Relaxed crystal structures

KCuZnS2 (I-4m2), relaxed in r2SCAN:
{"group": "I-4m2", "cell": {"a": 3.864, "c": 13.366}, "sites": [["K", "2a", 0, 0, 0], ["Cu", "2c", 0, 0.5, 0.25], ["Zn", "2d", 0, 0.5, 0.75], ["S", "4e", 0, 0, 0.3553]]}

Cu2Zn2S3 (P3m1), relaxed in r2SCAN:
{"group": "P3m1", "cell": {"a": 3.828, "c": 9.75}, "sites": [["S", "1a", 0, 0, 0], ["Zn", "1a", 0, 0, 0.2519], ["Zn", "1a", 0, 0, 0.7637], ["S", "1b", "1/3", "2/3", 0.3232], ["S", "1c", "2/3", "1/3", 0.6583], ["Cu", "1b", "1/3", "2/3", 0.5512], ["Cu", "1c", "2/3", "1/3", 0.9981]]}

Cu2Zn2S3 (P-6m2), relaxed in r2SCAN:
{"group": "P-6m2", "cell": {"a": 3.853, "c": 10.573}, "sites": [["S", "1a", 0, 0, 0], ["Zn", "2g", 0, 0, 0.2252], ["S", "2h", "1/3", "2/3", 0.2981], ["Cu", "1d", "1/3", "2/3", 0.5], ["Cu", "1c", "1/3", "2/3", 0]]}

Cu3Zn4S6 (P3m1), relaxed in r2SCAN:
{"group": "P3m1", "cell": {"a": 3.804, "c": 18.735}, "sites": [["S", "1a", 0, 0, 0], ["S", "1b", "1/3", "2/3", 0.167], ["S", "1c", "2/3", "1/3", 0.3354], ["S", "1a", 0, 0, 0.5015], ["S", "1b", "1/3", "2/3", 0.6676], ["S", "1c", "2/3", "1/3", 0.8338], ["Cu", "1b", "1/3", "2/3", 0.029], ["Cu", "1a", 0, 0, 0.1259], ["Cu", "1c", "2/3", "1/3", 0.2162], ["Zn", "1a", 0, 0, 0.376], ["Zn", "1b", "1/3", "2/3", 0.5422], ["Zn", "1c", "2/3", "1/3", 0.7085], ["Zn", "1a", 0, 0, 0.8741]]}

Cu7Zn4S8 (R3m), relaxed in r2SCAN:
{"group": "R3m", "cell": {"a": 3.831, "c": 75.767}, "sites": [["S", "3a", 0, 0, 0], ["S", "3a", 0, 0, 0.3759], ["S", "3a", 0, 0, 0.7517], ["S", "3a", 0, 0, 0.1275], ["S", "3a", 0, 0, 0.5027], ["S", "3a", 0, 0, 0.877], ["S", "3a", 0, 0, 0.2512], ["S", "3a", 0, 0, 0.6254], ["Cu", "3a", 0, 0, 0.3367], ["Cu", "3a", 0, 0, 0.0303], ["Cu", "3a", 0, 0, 0.7197], ["Cu", "3a", 0, 0, 0.4066], ["Cu", "3a", 0, 0, 0.0972], ["Cu", "3a", 0, 0, 0.7849], ["Cu", "3a", 0, 0, 0.4733], ["Zn", "3a", 0, 0, 0.8458], ["Zn", "3a", 0, 0, 0.2201], ["Zn", "3a", 0, 0, 0.5943], ["Zn", "3a", 0, 0, 0.9685]]}

Cu5Zn6S9 (P3m1), relaxed in r2SCAN:
{"group": "P3m1", "cell": {"a": 3.82, "c": 28.19}, "sites": [["S", "1a", 0, 0, 0], ["S", "1b", "1/3", "2/3", 0.1133], ["S", "1c", "2/3", "1/3", 0.2271], ["S", "1a", 0, 0, 0.3385], ["S", "1b", "1/3", "2/3", 0.4487], ["S", "1c", "2/3", "1/3", 0.5588], ["S", "1a", 0, 0, 0.6689], ["S", "1b", "1/3", "2/3", 0.7791], ["S", "1c", "2/3", "1/3", 0.8893], ["Cu", "1b", "1/3", "2/3", 0.0119], ["Cu", "1a", 0, 0, 0.0818], ["Cu", "1c", "2/3", "1/3", 0.1446], ["Cu", "1b", "1/3", "2/3", 0.1981], ["Cu", "1a", 0, 0, 0.2595], ["Zn", "1b", "1/3", "2/3", 0.3653], ["Zn", "1c", "2/3", "1/3", 0.4755], ["Zn", "1a", 0, 0, 0.5856], ["Zn", "1b", "1/3", "2/3", 0.6958], ["Zn", "1c", "2/3", "1/3", 0.8059], ["Zn", "1a", 0, 0, 0.9158]]}

Cu5Zn3S6 (Cm), relaxed in r2SCAN:
{"group": "Cm", "cell": {"a": 6.683, "b": 3.805, "c": 18.935, "beta": 89.63}, "sites": [["S", "2a", 0, 0, 0], ["S", "2a", 0.3301, 0, 0.1746], ["S", "2a", 0.6579, 0, 0.3428], ["S", "2a", -0.0141, 0, 0.5084], ["S", "2a", 0.3134, 0, 0.6721], ["S", "2a", 0.6388, 0, 0.8357], ["Cu", "2a", 0.3308, 0, 0.0172], ["Cu", "2a", 0.8585, 0, 0.1094], ["Cu", "2a", 0.6434, 0, 0.22], ["Cu", "2a", 0.3212, 0, 0.2998], ["Cu", "2a", -0.0131, 0, 0.3904], ["Zn", "2a", 0.3168, 0, 0.5473], ["Zn", "2a", 0.6443, 0, 0.711], ["Zn", "2a", -0.0319, 0, 0.8745]]}

Cu7Zn4S8 (Cm), relaxed in r2SCAN:
{"group": "Cm", "cell": {"a": 6.756, "b": 3.783, "c": 25.721, "beta": 92.99}, "sites": [["S", "2a", 0, 0, 0], ["S", "2a", 0.3696, 0, 0.1291], ["S", "2a", 0.6967, 0, 0.2532], ["S", "2a", 0.205, 0, 0.3889], ["S", "2a", 0.5619, 0, 0.5177], ["S", "2a", 0.9144, 0, 0.6382], ["S", "2a", 0.2655, 0, 0.7586], ["S", "2a", 0.6144, 0, 0.8791], ["Cu", "2a", 0.3304, 0, 0.0117], ["Cu", "2a", 0.8788, 0, 0.0805], ["Cu", "2a", 0.6911, 0, 0.1623], ["Cu", "2a", 0.3752, 0, 0.2192], ["Cu", "2a", 0.2175, 0, 0.3035], ["Cu", "2a", 0.8786, 0, 0.3738], ["Cu", "2a", 0.5786, 0, 0.4324], ["Zn", "2a", 0.897, 0, 0.5464], ["Zn", "2a", 0.2495, 0, 0.6669], ["Zn", "2a", 0.6007, 0, 0.7874], ["Zn", "2a", 0.9478, 0, 0.9077]]}
